Relaxed crystal structures

Er(OH)2Cl (P21/m), relaxed in PBE:
{"group": "P2_1/m", "cell": {"a": 6.307, "b": 3.564, "c": 6.646, "beta": 104.17}, "sites": [["Er", "2e", 0.223, 0.25, 0.3964], ["O", "2e", 0.0389, 0.25, 0.6578], ["O", "2e", 0.6052, 0.25, 0.4073], ["H", "2e", 0.1207, 0.25, 0.8031], ["H", "2e", 0.625, 0.25, 0.2661], ["Cl", "2e", 0.7266, 0.25, 0.9196]]}

OH3Cl (R3m), relaxed in PBE:
{"group": "R3m", "cell": {"a": 4.765, "c": 11.157}, "sites": [["Cl", "3a", 0, 0, 0], ["O", "3a", 0, 0, 0.4283], ["H", "9b", -0.1169, 0.1169, 0.3964]]}

Ba(OH)Cl·2H2O (P4/nmm), relaxed in PBE:
{"group": "P4/nmm", "origin": 1, "cell": {"a": 4.573, "c": 12.574}, "sites": [["Ba", "2c", 0, 0.5, 0.1674], ["Cl", "2c", 0, 0.5, 0.9135], ["O", "4f", 0, 0, 0.2947], ["O", "2c", 0, 0.5, 0.6028], ["H", "2c", 0, 0.5, 0.5257], ["H", "8i", 0, 0.1788, 0.6575]]}

Ba(OH)2·H2O (Pmc21), relaxed in PBE:
{"group": "Pmc2_1", "cell": {"a": 3.87, "b": 7.573, "c": 6.722}, "sites": [["Ba", "2a", 0, 0.1586, 0], ["O", "2b", 0.5, 0.9806, 0.2082], ["O", "2a", 0, 0.3885, 0.2897], ["O", "2b", 0.5, 0.3864, 0.8089], ["H", "2b", 0.5, 0.8579, 0.1628], ["H", "2a", 0, 0.3473, 0.4264], ["H", "4c", 0.2989, 0.4755, 0.7969]]}

Ba(OH)2·H2O (Pmc21), relaxed in PBE:
{"group": "Pmc2_1", "cell": {"a": 3.894, "b": 5.945, "c": 7.819}, "sites": [["Ba", "2a", 0, 0.0757, 0], ["O", "2b", 0.5, 0.9164, 0.2284], ["O", "2a", 0, 0.351, 0.4104], ["O", "2b", 0.5, 0.4386, 1.0533], ["H", "2b", 0.5, 0.7554, 0.202], ["H", "2a", 0, 0.4097, 0.2948], ["H", "4c", 0.3008, 0.5247, 0.9959]]}

CsAl(OH)4 (P4/n), relaxed in PBE:
{"group": "P4/n", "origin": 1, "cell": {"a": 6.799, "c": 5.903}, "sites": [["Al", "2a", 0, 0, 0], ["Cs", "2c", 0, 0.5, 0.6219], ["O", "8g", -0.0065, 0.2176, 0.1659], ["H", "8g", 0.1094, 0.3067, 0.158]]}

CsH4BO4 (I-4), relaxed in PBE:
{"group": "I-4", "cell": {"a": 6.397, "c": 6.248}, "sites": [["B", "2a", 0, 0, 0], ["Cs", "2d", 0, 0.5, 0.75], ["O", "8g", -0.0556, 0.1867, 0.1314], ["H", "8g", 0.0638, 0.2352, 0.2146]]}

CsH4BO4 (P4/n), relaxed in PBE:
{"group": "P4/n", "origin": 1, "cell": {"a": 6.306, "c": 5.812}, "sites": [["B", "2a", 0, 0, 0], ["Cs", "2c", 0, 0.5, 0.6291], ["O", "8g", -0.0226, 0.1944, 0.1438], ["H", "8g", 0.1078, 0.2823, 0.1358]]}

Mg2(OH)3Cl (R-3m), relaxed in PBE:
{"group": "R-3m", "cell": {"a": 6.99, "c": 14.477}, "sites": [["Mg", "3b", 0, 0, 0.5], ["Mg", "9e", 0.5, 0, 0], ["Cl", "6c", 0, 0, 0.211], ["O", "18h", 0.2046, 0.7954, 0.0675], ["H", "18h", 0.1315, 0.8685, 0.0952]]}

Mg2(OH)3Br (R-3m), relaxed in PBE:
{"group": "R-3m", "cell": {"a": 7.147, "c": 14.64}, "sites": [["Mg", "3b", 0, 0, 0.5], ["Mg", "9e", 0.5, 0, 0], ["Br", "6c", 0, 0, 0.2023], ["O", "18h", 0.2082, 0.7918, 0.0651], ["H", "18h", 0.1356, 0.8644, 0.0908]]}

Mg(OH)Cl (P63mc), relaxed in PBE:
{"group": "P6_3mc", "cell": {"a": 3.406, "c": 10.657}, "sites": [["Mg", "2b", "1/3", "2/3", 0], ["Cl", "2b", "1/3", "2/3", 0.3463], ["O", "2a", 0, 0, 0.0744], ["H", "2a", 0, 0, 0.166]]}

Mg(OH)Br (P63mc), relaxed in PBE:
{"group": "P6_3mc", "cell": {"a": 3.522, "c": 11.004}, "sites": [["Mg", "2b", "1/3", "2/3", 0], ["Br", "2b", "1/3", "2/3", 0.3355], ["O", "2a", 0, 0, 0.0673], ["H", "2a", 0, 0, 0.1563]]}

Sr(OH)2 (Pnma), relaxed in PBE:
{"group": "Pnma", "cell": {"a": 10.069, "b": 3.961, "c": 6.076}, "sites": [["Sr", "4c", 0.1585, 0.25, 0.0988], ["O", "4c", 0.3683, 0.25, 0.8689], ["O", "4c", 0.397, 0.25, 0.3479], ["H", "4c", 0.4648, 0.25, 0.8719], ["H", "4c", 0.4062, 0.25, 0.1872]]}

BaSiO2(OH)2 (Fdd2), relaxed in PBE:
{"group": "Fdd2", "cell": {"a": 10.781, "b": 10.713, "c": 6.983}, "sites": [["Si", "8a", 0, 0, 0], ["Ba", "8a", 0, 0, 0.5247], ["O", "16b", 0.1179, -0.036, 0.1494], ["O", "16b", 0.039, 0.1198, -0.1302], ["H", "16b", 0.1873, 0.0312, 0.1377]]}
